Relaxed point defects in Rh (Fm-3m)

Each is one defect in a periodic cell, named by the atoms that it adds and removes. Nearby atoms may have rearranged, and its site needn't be the most stable one. Unless it was free, the lattice is the bulk crystal's, which may come from another functional.

One Rh vacancy (Rh47), relaxed in r2SCAN:
47
Lattice="-3.8 7.5999 3.8 7.5999 -3.8 3.8 1.9 7.5999 -5.6999" pbc="T T T"
Rh 1.899 5.728 -3.826
Rh 1.899 3.801 -1.905
Rh 5.717 3.801 -1.902
Rh 3.802 5.7 -1.906
Rh 7.634 5.663 -1.9
Rh 1.895 7.603 -1.91
Rh 5.7 7.598 -1.899
Rh -0.001 9.505 -1.909
Rh 1.877 1.883 -0.009
Rh 5.699 1.901 0.001
Rh -0.004 3.782 0.005
Rh 3.801 3.795 0
Rh 7.625 3.798 -0.027
Rh 1.9 5.693 -0.005
Rh 5.695 5.693 0.004
Rh -0.005 7.601 -0.002
Rh 3.799 7.606 -0.004
Rh -1.9 9.506 0.005
Rh 1.908 9.502 -0.004
Rh 0.002 11.404 0.002
Rh 3.8 -1.9 1.9
Rh 1.866 0.002 1.867
Rh 5.698 -0.004 1.898
Rh 0 1.867 1.866
Rh 3.792 1.898 1.904
Rh 7.6 1.894 1.895
Rh -1.9 3.8 1.9
Rh 1.901 3.794 1.904
Rh 5.705 3.799 1.902
Rh 0.005 5.706 1.896
Rh 3.8 5.707 1.905
Rh -1.925 7.602 1.927
Rh 1.899 7.605 1.9
Rh 5.704 7.618 1.895
Rh 0.001 9.499 1.899
Rh 3.823 9.517 1.909
Rh 1.9 1.9 3.8
Rh 5.701 1.895 3.809
Rh 0 3.802 3.799
Rh 3.805 3.797 3.81
Rh -1.934 5.737 3.8
Rh 1.897 5.7 3.806
Rh -0.017 7.598 3.802
Rh 3.801 7.599 3.805
Rh 3.8 1.933 5.734
Rh 1.934 3.798 5.733
Rh 3.801 5.672 5.726
